Relaxed surfaces of FeGa5 (I4/mcm)

Miller indices refer to the conventional cell with roughly a = 6.3 Å, c = 9.7 Å. A slab's termination, or an adsorbate's site, needn't be the most stable one. Unless it was free, the lattice is the bulk crystal's, which may come from another functional.

A (001) slab with H added as an adsorbate (4 Fe, 20 Ga and 1 H atoms, net moment 7.2 μB), relaxed in RPBE with the first 13 atoms held:
25
Lattice="6.4864 0 0 0 6.4864 0 0 0 23.8374" pbc="T T F"
Ga 0 0 5.674
Ga 2.199 1.159 7.108
Ga 5.327 2.199 7.108
Ga 1.159 4.288 7.108
Ga 4.288 5.327 7.108
Fe 3.243 3.243 8.129
Fe 0 0 8.329
Ga 4.232 0.931 9.249
Ga 0.931 2.254 9.249
Ga 5.555 4.232 9.249
Ga 2.254 5.555 9.249
Ga 3.243 3.243 10.57
Ga 0 0 10.767
Ga 4.178 1.016 12.055
Ga 1.004 2.317 12.05
Ga 5.475 4.177 12.055
Ga 2.317 5.486 12.051
Fe 3.239 3.249 13.078
Fe 6.484 0.005 13.194
Ga 2.121 0.965 14.151
Ga 5.528 2.124 14.166
Ga 0.965 4.369 14.151
Ga 4.366 5.527 14.164
Ga 3.252 3.236 15.424
H 3.242 3.234 16.984

A (001) slab with CO added as an adsorbate (1 C, 4 Fe, 20 Ga and 1 O atoms, net moment 5.3 μB), relaxed in RPBE with the first 13 atoms held:
26
Lattice="6.4864 0 0 0 6.4864 0 0 0 23.8374" pbc="T T F"
Ga 0 0 5.674
Ga 2.199 1.159 7.108
Ga 5.327 2.199 7.108
Ga 1.159 4.288 7.108
Ga 4.288 5.327 7.108
Fe 3.243 3.243 8.129
Fe 0 0 8.329
Ga 4.232 0.931 9.249
Ga 0.931 2.254 9.249
Ga 5.555 4.232 9.249
Ga 2.254 5.555 9.249
Ga 3.243 3.243 10.57
Ga 0 0 10.767
Ga 4.253 1.011 12.054
Ga 1.021 2.222 12.059
Ga 5.47 4.252 12.052
Ga 2.223 5.46 12.057
Fe 3.243 3.237 13.002
Fe 6.483 6.479 13.356
Ga 2.328 0.937 14.061
Ga 5.534 2.324 14.054
Ga 0.945 4.15 14.062
Ga 4.155 5.526 14.055
C 6.479 6.482 15.123
Ga 3.233 3.228 15.606
O 6.476 6.484 16.306

A (001) slab (4 Fe and 20 Ga atoms, net moment 7.6 μB), relaxed in RPBE with the first 13 atoms held:
24
Lattice="6.4864 0 0 0 6.4864 0 0 0 23.8374" pbc="T T F"
Ga 0 0 5.674
Ga 2.199 1.159 7.108
Ga 5.327 2.199 7.108
Ga 1.159 4.288 7.108
Ga 4.288 5.327 7.108
Fe 3.243 3.243 8.129
Fe 0 0 8.329
Ga 4.232 0.931 9.249
Ga 0.931 2.254 9.249
Ga 5.555 4.232 9.249
Ga 2.254 5.555 9.249
Ga 3.243 3.243 10.57
Ga 0 0 10.767
Ga 4.162 0.985 12.084
Ga 0.983 2.316 12.083
Ga 5.489 4.166 12.084
Ga 2.313 5.491 12.083
Fe 3.236 3.238 13.026
Fe 6.478 6.481 13.207
Ga 2.075 1.048 14.218
Ga 5.421 2.078 14.224
Ga 1.044 4.398 14.218
Ga 4.395 5.426 14.226
Ga 3.213 3.227 15.716
